Relaxed structures from a DFT study of Cl substituting for Si at the (111) twin boundary in MnP-type NiSi

They can include metastable forms and reference structures, such as a clean host or a free molecule. Learned potentials proposed many of the starting structures, and made any amorphous part.

A periodic cell (ClNi120Si119), relaxed in r2SCAN with the first 42 atoms held:
240
Lattice="10.3848 6.2326 0 -7.9396 6.2326 0 0 0 25.4229" pbc="T T T"
Ni 0.103 1.314 0
Ni -0.793 5.013 0
Ni 5.316 5.013 0
Ni -1.729 7.547 0
Ni 4.38 7.547 0
Ni 3.484 11.246 0
Si -4.029 7.242 1.133
Si 2.079 7.241 1.133
Si 8.188 7.241 1.133
Ni 2.18 2.553 1.3
Si -0.035 3.245 1.3
Si -2.482 4.264 1.333
Si 3.626 4.264 1.333
Ni 0.349 8.785 1.3
Ni 6.457 8.785 1.3
Si -1.867 9.478 1.3
Si 4.241 9.478 1.3
Si 1.794 10.497 1.333
Ni -4.705 5.041 1.553
Ni 1.403 5.041 1.553
Ni 7.512 5.041 1.553
Si -6.441 6.582 1.653
Si -0.333 6.581 1.653
Si 5.776 6.581 1.653
Si -6.441 6.582 23.769
Si -0.333 6.581 23.769
Si 5.776 6.581 23.769
Ni -4.705 5.041 23.87
Ni 1.403 5.041 23.87
Ni 7.512 5.041 23.87
Ni 2.18 2.553 24.123
Si -0.035 3.245 24.123
Si -2.482 4.264 24.09
Si 3.626 4.264 24.09
Ni 0.349 8.785 24.123
Ni 6.457 8.785 24.123
Si -1.867 9.478 24.123
Si 4.241 9.478 24.123
Si 1.794 10.497 24.09
Si -4.029 7.242 24.29
Si 2.079 7.241 24.29
Si 8.188 7.241 24.29
Ni -2.555 6.25 2.483
Ni 3.558 6.249 2.475
Ni 9.662 6.246 2.484
Ni 2.577 8.764 2.748
Ni -1.698 2.526 2.753
Ni -3.531 8.762 2.759
Si 2.134 2.172 3.499
Si 0.302 8.416 3.498
Si 6.418 8.414 3.501
Ni 0.425 3.695 3.66
Ni -1.408 9.932 3.67
Ni 4.706 9.938 3.656
Si -4.287 5.488 3.809
Si 1.818 5.482 3.796
Si 7.927 5.481 3.809
Si -1.825 4.5 3.879
Si 4.286 4.504 3.884
Si 2.45 10.729 3.89
Ni -6.523 6.24 3.999
Ni -0.414 6.246 3.991
Ni 5.695 6.249 4.002
Si -0.305 1.534 4.241
Si -2.136 7.772 4.246
Si 3.979 7.782 4.218
Ni -4.396 7.484 4.995
Ni 1.721 7.49 4.972
Ni 7.826 7.478 4.988
Ni -3.541 3.744 5.235
Ni 2.57 3.736 5.226
Ni 0.735 9.976 5.242
Si 0.303 3.43 5.938
Si 4.585 9.682 5.942
Si -1.526 9.679 5.956
Ni -1.396 4.97 6.154
Ni 4.704 4.97 6.172
Ni 2.869 11.195 6.182
Si 2.457 5.741 6.338
Si -6.113 6.711 6.308
Si 6.103 6.737 6.318
Si -0.013 6.753 6.29
Si -3.649 5.732 6.396
Si 8.555 5.73 6.399
Ni -0.431 1.261 6.528
Ni -2.264 7.505 6.531
Ni 3.862 7.52 6.483
Si -2.138 2.796 6.744
Si 3.975 2.803 6.759
Si 2.142 9.024 6.751
Ni 1.716 2.472 7.43
Ni -0.117 8.741 7.458
Ni 5.986 8.737 7.461
Ni -5.374 4.982 7.72
Ni 0.716 4.997 7.673
Ni 6.837 4.989 7.732
Si -1.531 4.694 8.429
Si 4.556 4.694 8.46
Ni 2.825 6.214 8.536
Si 2.757 10.917 8.475
Ni -3.243 6.223 8.711
Ni 8.98 6.214 8.715
Si 0.011 1.721 8.806
Si -1.845 7.996 8.804
Si 4.257 7.952 8.793
Si -5.471 6.981 8.902
Si 0.633 6.999 8.865
Si 6.768 7.005 8.875
Ni -2.237 2.54 9.04
Ni 2.031 8.754 9.05
Ni 3.852 2.54 9.057
Si 2.116 4.013 9.12
Si -3.957 4.057 9.211
Si 0.307 10.28 9.222
Ni -0.105 3.706 9.902
Ni 5.958 3.709 9.98
Ni 4.158 9.936 9.955
Ni -1.094 6.24 10.144
Ni 5.09 6.237 10.109
Ni -7.207 6.227 10.232
Si -3.308 5.884 11.059
Si 8.89 5.871 11.063
Ni -5.052 7.436 11.161
Ni 0.992 7.399 11.167
Ni 7.168 7.422 11.178
Cl 2.893 5.87 11.255
Si 0.669 1.984 11.368
Si -1.777 2.999 11.413
Ni -3.997 3.691 11.417
Ni 2.056 3.708 11.393
Si -1.18 8.18 11.365
Si 4.962 8.207 11.376
Si 2.484 9.219 11.411
Ni 0.263 9.903 11.433
Si 4.331 2.975 11.491
Si 0.094 5.113 11.616
Si -5.729 5.231 11.581
Si 6.461 5.219 11.591
Ni -1.009 1.219 12.702
Ni -2.844 7.414 12.732
Ni 2.36 11.145 12.708
Ni -1.971 4.873 12.784
Ni 3.277 7.465 12.794
Ni 4.282 4.823 13.005
Si -5.733 5.2 13.848
Si 0.429 5.231 13.836
Si 6.516 5.214 13.866
Si 0.674 1.955 14.05
Si -1.778 2.95 14.043
Ni -3.995 3.662 14.028
Ni 2.124 3.667 14.03
Si 2.499 9.232 14.032
Ni 0.291 9.898 14.025
Si 4.339 2.882 14.095
Si -1.147 8.181 14.05
Si 4.975 8.182 14.072
Ni -5.063 7.388 14.301
Ni 1.073 7.415 14.267
Ni 7.185 7.404 14.294
Si -3.327 5.864 14.405
Si 8.92 5.873 14.367
Si 2.795 5.874 14.479
Ni -7.197 6.202 15.214
Ni -1.073 6.195 15.201
Ni 5.024 6.203 15.222
Ni -0.102 3.7 15.468
Ni 6.001 3.684 15.493
Ni 4.168 9.916 15.481
Si -3.947 4.032 16.239
Si 2.158 4.027 16.249
Si 0.331 10.276 16.227
Ni -2.229 2.516 16.404
Ni 3.873 2.505 16.424
Ni 2.04 8.753 16.393
Si 0.648 6.97 16.536
Si 6.754 6.971 16.543
Si 0.017 1.726 16.606
Si -5.469 6.959 16.552
Si -1.813 7.939 16.607
Si 4.292 7.948 16.623
Ni -3.23 6.201 16.735
Ni 8.988 6.211 16.719
Ni 2.878 6.204 16.768
Si -1.505 4.678 16.964
Si 4.604 4.672 16.982
Si 2.77 10.914 16.97
Ni -5.364 4.964 17.722
Ni 0.742 4.972 17.72
Ni 6.859 4.971 17.716
Ni 1.725 2.474 17.977
Ni -0.107 8.712 17.962
Ni 6.003 8.709 17.979
Si -2.121 2.792 18.684
Si 3.983 2.789 18.7
Si 2.151 9.018 18.678
Ni -0.418 1.259 18.893
Ni -2.253 7.488 18.893
Ni 3.858 7.486 18.904
Si -3.645 5.722 19.044
Si 8.577 5.727 19.036
Si 2.46 5.721 19.057
Si -6.104 6.716 19.122
Si 0.003 6.724 19.115
Si 6.115 6.717 19.117
Ni -1.391 4.96 19.256
Ni 4.72 4.957 19.265
Ni 2.887 11.186 19.257
Si 0.316 3.429 19.477
Si -1.513 9.657 19.472
Si 4.592 9.655 19.48
Ni -3.532 3.732 20.19
Ni 2.574 3.731 20.201
Ni 0.744 9.967 20.184
Ni -4.383 7.47 20.446
Ni 1.724 7.475 20.441
Ni 7.833 7.474 20.437
Si -0.299 1.531 21.18
Si -2.129 7.766 21.181
Si 3.978 7.764 21.186
Ni -6.516 6.236 21.427
Ni -0.409 6.24 21.426
Ni 5.701 6.237 21.427
Si -1.818 4.496 21.54
Si 4.289 4.498 21.546
Si 2.456 10.727 21.54
Si -4.284 5.472 21.62
Si 1.822 5.477 21.622
Si 7.933 5.475 21.616
Ni 0.431 3.69 21.761
Ni -1.4 9.925 21.757
Ni 4.708 9.923 21.763
Si 2.139 2.167 21.927
Si 0.31 8.406 21.923
Si 6.419 8.402 21.924
Ni -1.695 2.525 22.668
Ni -3.526 8.757 22.668
Ni 2.581 8.757 22.669
Ni -2.552 6.246 22.94
Ni 3.557 6.247 22.944
Ni 9.664 6.245 22.94

A periodic cell (ClNi120Si119), relaxed in r2SCAN with the first 42 atoms held:
240
Lattice="10.3848 6.2326 0 -7.9396 6.2326 0 0 0 25.4229" pbc="T T T"
Ni 0.103 1.314 0
Ni -0.793 5.013 0
Ni 5.316 5.013 0
Ni -1.729 7.547 0
Ni 4.38 7.547 0
Ni 3.484 11.246 0
Si -4.029 7.242 1.133
Si 2.079 7.241 1.133
Si 8.188 7.241 1.133
Ni 2.18 2.553 1.3
Si -0.035 3.245 1.3
Si -2.482 4.264 1.333
Si 3.626 4.264 1.333
Ni 0.349 8.785 1.3
Ni 6.457 8.785 1.3
Si -1.867 9.478 1.3
Si 4.241 9.478 1.3
Si 1.794 10.497 1.333
Ni -4.705 5.041 1.553
Ni 1.403 5.041 1.553
Ni 7.512 5.041 1.553
Si -6.441 6.582 1.653
Si -0.333 6.581 1.653
Si 5.776 6.581 1.653
Si -6.441 6.582 23.769
Si -0.333 6.581 23.769
Si 5.776 6.581 23.769
Ni -4.705 5.041 23.87
Ni 1.403 5.041 23.87
Ni 7.512 5.041 23.87
Ni 2.18 2.553 24.123
Si -0.035 3.245 24.123
Si -2.482 4.264 24.09
Si 3.626 4.264 24.09
Ni 0.349 8.785 24.123
Ni 6.457 8.785 24.123
Si -1.867 9.478 24.123
Si 4.241 9.478 24.123
Si 1.794 10.497 24.09
Si -4.029 7.242 24.29
Si 2.079 7.241 24.29
Si 8.188 7.241 24.29
Ni -2.555 6.248 2.484
Ni 3.55 6.244 2.485
Ni 9.66 6.247 2.485
Ni -1.698 2.527 2.756
Ni -3.531 8.76 2.753
Ni 2.576 8.76 2.754
Si 2.131 2.18 3.502
Si 0.304 8.409 3.503
Si 6.409 8.408 3.499
Ni 0.419 3.698 3.677
Ni -1.41 9.929 3.666
Ni 4.698 9.931 3.663
Si -4.294 5.483 3.804
Si 1.815 5.48 3.811
Si 7.922 5.481 3.806
Si -1.83 4.5 3.885
Si 4.276 4.494 3.889
Si 2.446 10.732 3.886
Ni -6.527 6.246 3.999
Ni -0.417 6.244 4.002
Ni 5.687 6.24 3.996
Si -0.308 1.537 4.248
Si -2.138 7.77 4.242
Si 3.969 7.769 4.239
Ni -4.396 7.48 4.983
Ni 1.713 7.475 4.99
Ni 7.82 7.479 4.985
Ni -3.551 3.74 5.229
Ni 2.556 3.739 5.244
Ni 0.724 9.976 5.241
Si 4.575 9.67 5.944
Si 0.305 3.445 5.97
Si -1.538 9.665 5.951
Ni -1.406 4.969 6.169
Ni 4.691 4.961 6.173
Ni 2.872 11.203 6.166
Si -6.125 6.746 6.314
Si -0.006 6.728 6.324
Si 6.093 6.72 6.302
Si -3.667 5.729 6.381
Si 2.437 5.724 6.409
Si 8.552 5.731 6.391
Ni -0.441 1.265 6.535
Ni -2.267 7.494 6.525
Ni 3.841 7.498 6.52
Si -2.144 2.805 6.739
Si 2.136 9.031 6.736
Si 3.957 2.786 6.75
Ni 5.98 8.717 7.441
Ni 1.696 2.495 7.487
Ni -0.124 8.728 7.458
Ni -5.396 4.984 7.705
Ni 6.832 4.971 7.715
Ni 0.719 4.991 7.759
Si -1.538 4.682 8.459
Si 4.558 4.675 8.451
Si 2.748 10.929 8.454
Ni -3.276 6.208 8.681
Ni 2.86 6.218 8.704
Ni 8.959 6.209 8.706
Si -0.012 1.709 8.817
Si -1.854 7.967 8.796
Si 4.277 7.959 8.805
Si -5.491 6.979 8.907
Si 0.631 7.003 8.895
Si 6.728 6.976 8.862
Ni -2.272 2.519 9.017
Ni 3.843 2.527 9.037
Ni 2.035 8.766 9.01
Si -3.98 4.044 9.179
Si 0.314 10.272 9.213
Si 2.12 4.053 9.277
Ni -0.111 3.64 9.906
Ni 5.976 3.708 9.933
Ni 4.141 9.928 9.942
Ni -1.121 6.279 10.136
Ni -7.227 6.207 10.231
Ni 5.01 6.199 10.187
Si -3.35 5.867 11.016
Si 2.836 5.871 11.038
Si 8.881 5.876 11.056
Ni 7.133 7.391 11.114
Ni 1.108 7.456 11.143
Ni -5.064 7.386 11.163
Si -1.175 8.229 11.332
Si 0.67 1.97 11.362
Si -1.832 2.898 11.361
Si 4.338 2.942 11.39
Ni -4.032 3.652 11.385
Si 4.92 8.171 11.353
Si 2.479 9.232 11.402
Ni 0.263 9.927 11.429
Ni 2.207 3.642 11.476
Si -5.754 5.2 11.578
Si 6.46 5.218 11.573
Cl 0.006 5.266 11.945
Ni -1.023 1.2 12.709
Ni -2.135 4.803 12.699
Ni 4.21 4.889 12.696
Ni -2.842 7.417 12.69
Ni 3.239 7.454 12.697
Ni 2.351 11.149 12.71
Si -5.73 5.218 13.843
Si 6.499 5.191 13.841
Si 0.677 1.967 14.022
Si -1.807 2.934 14.035
Si 4.375 2.951 14
Ni -4.017 3.664 14.015
Si -1.136 8.162 14.03
Si 4.943 8.178 14.036
Si 2.517 9.231 14.017
Ni 0.292 9.888 14.025
Ni 2.179 3.647 14.062
Si 0.603 5.275 14.067
Ni -5.046 7.411 14.261
Ni 7.159 7.389 14.289
Si -3.309 5.878 14.381
Si 2.904 5.894 14.36
Si 8.905 5.866 14.371
Ni 1.118 7.438 14.352
Ni -7.198 6.215 15.197
Ni -1.056 6.203 15.24
Ni 5.049 6.201 15.225
Ni -0.128 3.693 15.452
Ni 6.011 3.68 15.473
Ni 4.173 9.93 15.475
Si -3.946 4.04 16.221
Si 0.339 10.278 16.227
Si 2.166 4.041 16.259
Ni -2.233 2.515 16.402
Ni 3.868 2.529 16.369
Ni 2.06 8.768 16.409
Si -5.464 6.976 16.521
Si 6.763 6.973 16.549
Si 0.019 1.729 16.596
Si 0.647 7.007 16.588
Si -1.819 7.952 16.61
Si 4.303 7.96 16.608
Ni -3.234 6.213 16.716
Ni 2.882 6.219 16.714
Ni 8.992 6.213 16.718
Si -1.521 4.677 16.966
Si 4.609 4.681 16.964
Si 2.777 10.924 16.965
Ni -5.361 4.977 17.707
Ni 0.739 4.982 17.709
Ni 6.861 4.973 17.716
Ni 1.726 2.479 17.969
Ni -0.111 8.733 17.973
Ni 6.006 8.717 17.969
Si -2.123 2.793 18.685
Si 3.983 2.79 18.667
Si 2.154 9.031 18.686
Ni -0.417 1.264 18.887
Ni -2.252 7.493 18.896
Ni 3.861 7.499 18.893
Si -3.642 5.727 19.032
Si 2.467 5.733 19.029
Si 8.577 5.732 19.035
Si -6.1 6.723 19.112
Si 0.001 6.734 19.123
Si 6.113 6.724 19.116
Ni -1.386 4.962 19.254
Ni 4.716 4.961 19.251
Ni 2.891 11.198 19.256
Si 0.318 3.431 19.471
Si -1.522 9.664 19.478
Si 4.597 9.668 19.472
Ni -3.531 3.739 20.188
Ni 2.575 3.739 20.181
Ni 0.742 9.976 20.186
Ni -4.382 7.478 20.434
Ni 1.729 7.478 20.44
Ni 7.834 7.478 20.44
Si -0.296 1.534 21.178
Si -2.129 7.767 21.182
Si 3.981 7.77 21.181
Ni -6.513 6.241 21.424
Ni -0.406 6.24 21.426
Ni 5.699 6.24 21.424
Si -1.818 4.498 21.54
Si 4.289 4.497 21.537
Si 2.457 10.733 21.539
Si -4.283 5.479 21.616
Si 1.826 5.477 21.615
Si 7.932 5.479 21.618
Ni 0.433 3.693 21.756
Ni -1.4 9.926 21.76
Ni 4.708 9.928 21.757
Si 2.144 2.174 21.92
Si 0.313 8.408 21.922
Si 6.419 8.407 21.923
Ni -1.693 2.526 22.668
Ni -3.526 8.759 22.667
Ni 2.583 8.759 22.668
Ni -2.552 6.247 22.939
Ni 3.556 6.247 22.939
Ni 9.665 6.248 22.94

A periodic cell (ClNi120Si119), relaxed in r2SCAN with the first 42 atoms held:
240
Lattice="10.3848 6.2326 0 -7.9396 6.2326 0 0 0 25.4229" pbc="T T T"
Ni 0.103 1.314 0
Ni -0.793 5.013 0
Ni 5.316 5.013 0
Ni -1.729 7.547 0
Ni 4.38 7.547 0
Ni 3.484 11.246 0
Si -4.029 7.242 1.133
Si 2.079 7.241 1.133
Si 8.188 7.241 1.133
Ni 2.18 2.553 1.3
Si -0.035 3.245 1.3
Si -2.482 4.264 1.333
Si 3.626 4.264 1.333
Ni 0.349 8.785 1.3
Ni 6.457 8.785 1.3
Si -1.867 9.478 1.3
Si 4.241 9.478 1.3
Si 1.794 10.497 1.333
Ni -4.705 5.041 1.553
Ni 1.403 5.041 1.553
Ni 7.512 5.041 1.553
Si -6.441 6.582 1.653
Si -0.333 6.581 1.653
Si 5.776 6.581 1.653
Si -6.441 6.582 23.769
Si -0.333 6.581 23.769
Si 5.776 6.581 23.769
Ni -4.705 5.041 23.87
Ni 1.403 5.041 23.87
Ni 7.512 5.041 23.87
Ni 2.18 2.553 24.123
Si -0.035 3.245 24.123
Si -2.482 4.264 24.09
Si 3.626 4.264 24.09
Ni 0.349 8.785 24.123
Ni 6.457 8.785 24.123
Si -1.867 9.478 24.123
Si 4.241 9.478 24.123
Si 1.794 10.497 24.09
Si -4.029 7.242 24.29
Si 2.079 7.241 24.29
Si 8.188 7.241 24.29
Ni -2.553 6.244 2.483
Ni 3.555 6.246 2.483
Ni 9.664 6.245 2.483
Ni -1.695 2.525 2.755
Ni -3.527 8.757 2.756
Ni 2.582 8.755 2.755
Si 2.138 2.169 3.498
Si 0.312 8.402 3.501
Si 6.417 8.4 3.498
Ni 0.428 3.691 3.67
Ni -1.4 9.922 3.666
Ni 4.705 9.919 3.667
Si -4.285 5.467 3.804
Si 1.821 5.476 3.806
Si 7.93 5.475 3.805
Si -1.822 4.494 3.888
Si 4.287 4.497 3.878
Si 2.454 10.726 3.88
Ni -6.517 6.235 3.994
Ni -0.412 6.237 4.002
Ni 5.701 6.236 3.994
Si -0.298 1.531 4.242
Si -2.13 7.764 4.24
Si 3.975 7.759 4.243
Ni -4.386 7.466 4.977
Ni 1.722 7.468 4.988
Ni 7.834 7.476 4.979
Ni -3.536 3.725 5.238
Ni 2.568 3.732 5.229
Ni 0.74 9.966 5.235
Si 4.589 9.647 5.947
Si 0.314 3.423 5.955
Si -1.514 9.654 5.952
Ni -1.395 4.95 6.175
Ni 4.717 4.958 6.161
Ni 2.885 11.182 6.158
Si -6.105 6.712 6.305
Si 0.004 6.713 6.315
Si 6.112 6.724 6.302
Si -3.648 5.716 6.384
Si 2.461 5.716 6.398
Si 8.58 5.729 6.377
Ni -0.416 1.254 6.529
Ni -2.25 7.479 6.524
Ni 3.85 7.483 6.53
Si 3.984 2.785 6.699
Si 2.147 9.015 6.741
Si -2.132 2.779 6.751
Ni 1.711 2.468 7.468
Ni -0.103 8.707 7.457
Ni 5.991 8.702 7.461
Ni -5.366 4.951 7.7
Ni 0.736 4.966 7.717
Ni 6.868 4.979 7.684
Si 4.609 4.675 8.443
Si 2.768 10.902 8.442
Si -1.513 4.672 8.465
Ni -3.238 6.188 8.702
Ni 2.853 6.193 8.726
Ni 8.982 6.196 8.702
Si 0.003 1.708 8.813
Si -1.808 7.939 8.817
Si 4.29 7.909 8.815
Ni 3.894 2.492 8.907
Si -5.475 6.935 8.867
Si 0.624 6.963 8.893
Si 6.753 6.957 8.887
Ni -2.245 2.506 9.039
Ni 2.038 8.743 9.025
Si -3.957 4.023 9.196
Si 2.145 4.031 9.195
Si 0.333 10.267 9.193
Ni 6.098 3.705 9.888
Ni 4.157 9.884 9.919
Ni -0.119 3.675 9.956
Ni -7.215 6.185 10.202
Ni -1.121 6.2 10.237
Ni 5.021 6.155 10.2
Si -3.344 5.774 11.059
Si 2.837 5.874 11.117
Si 8.89 5.88 11.058
Ni 1.088 7.402 11.128
Cl 4.044 2.785 11.239
Ni -5.15 7.239 11.173
Ni 7.146 7.393 11.158
Si 0.592 1.929 11.368
Si -1.806 2.968 11.41
Ni -4.023 3.606 11.399
Ni 2.008 3.71 11.449
Si 4.91 8.134 11.374
Si -1.086 8.165 11.391
Si 2.5 9.225 11.402
Ni 0.291 9.908 11.415
Si -5.801 5.098 11.596
Si 0.356 5.237 11.588
Si 6.485 5.199 11.579
Ni -1.059 1.215 12.733
Ni -1.918 4.913 12.71
Ni -2.875 7.444 12.699
Ni 3.214 7.488 12.736
Ni 2.337 11.154 12.715
Ni 4.198 5.035 12.927
Si -5.735 5.246 13.858
Si 0.37 5.235 13.854
Si 6.465 5.22 13.858
Si 0.673 1.978 14.025
Si -1.796 2.99 14.024
Ni -4.012 3.687 14.007
Ni 2.095 3.704 14.035
Si -1.204 8.231 14.017
Si 2.476 9.243 14.03
Ni 0.268 9.926 14.031
Si 4.303 3.003 14.121
Si 4.922 8.203 14.051
Ni -5.053 7.427 14.318
Ni 1.022 7.443 14.255
Ni 7.142 7.427 14.261
Si -3.315 5.894 14.351
Si 2.76 5.921 14.415
Si 8.882 5.887 14.384
Ni -7.215 6.233 15.209
Ni -1.111 6.231 15.199
Ni 5.014 6.232 15.236
Ni -0.124 3.71 15.471
Ni 5.997 3.714 15.522
Ni 4.147 9.946 15.478
Si -3.966 4.054 16.216
Si 2.152 4.054 16.239
Si 0.323 10.305 16.23
Ni -2.247 2.542 16.384
Ni 3.869 2.531 16.438
Ni 2.021 8.774 16.388
Si 0.631 6.988 16.522
Si 6.747 6.992 16.534
Si 0.005 1.746 16.608
Si -5.485 6.99 16.553
Si -1.827 7.956 16.601
Si 4.276 7.977 16.616
Ni -3.25 6.221 16.712
Ni 2.863 6.23 16.74
Ni 8.98 6.233 16.727
Si -1.52 4.704 16.957
Si 4.584 4.702 16.99
Si 2.76 10.935 16.967
Ni -5.371 4.987 17.713
Ni 0.733 4.991 17.714
Ni 6.846 4.996 17.72
Ni 1.716 2.498 17.977
Ni -0.123 8.733 17.953
Ni 5.996 8.733 17.965
Si -2.132 2.803 18.673
Si 3.973 2.812 18.708
Si 2.139 9.031 18.674
Ni -0.425 1.274 18.894
Ni -2.266 7.507 18.887
Ni 3.849 7.505 18.897
Si -3.654 5.738 19.035
Si 2.452 5.74 19.043
Si 8.566 5.744 19.039
Si -6.112 6.734 19.12
Si -0.008 6.744 19.107
Si 6.106 6.742 19.114
Ni -1.401 4.975 19.247
Ni 4.71 4.979 19.27
Ni 2.879 11.202 19.255
Si 0.304 3.445 19.474
Si -1.523 9.677 19.473
Si 4.585 9.672 19.472
Ni -3.54 3.746 20.184
Ni 2.561 3.751 20.199
Ni 0.735 9.981 20.182
Ni -4.39 7.484 20.444
Ni 1.716 7.487 20.437
Ni 7.828 7.488 20.439
Si -0.302 1.541 21.18
Si -2.136 7.773 21.178
Si 3.973 7.774 21.18
Ni -6.521 6.244 21.427
Ni -0.415 6.249 21.421
Ni 5.696 6.249 21.426
Si -1.822 4.503 21.535
Si 4.285 4.505 21.545
Si 2.452 10.734 21.537
Si -4.288 5.482 21.618
Si 1.816 5.491 21.622
Si 7.927 5.487 21.617
Ni 0.426 3.701 21.759
Ni -1.404 9.932 21.757
Ni 4.702 9.933 21.756
Si 2.135 2.179 21.926
Si 0.305 8.414 21.921
Si 6.413 8.414 21.923
Ni -1.698 2.53 22.667
Ni -3.528 8.762 22.669
Ni 2.579 8.762 22.669
Ni -2.553 6.249 22.94
Ni 9.663 6.249 22.939
Ni 3.556 6.251 22.943
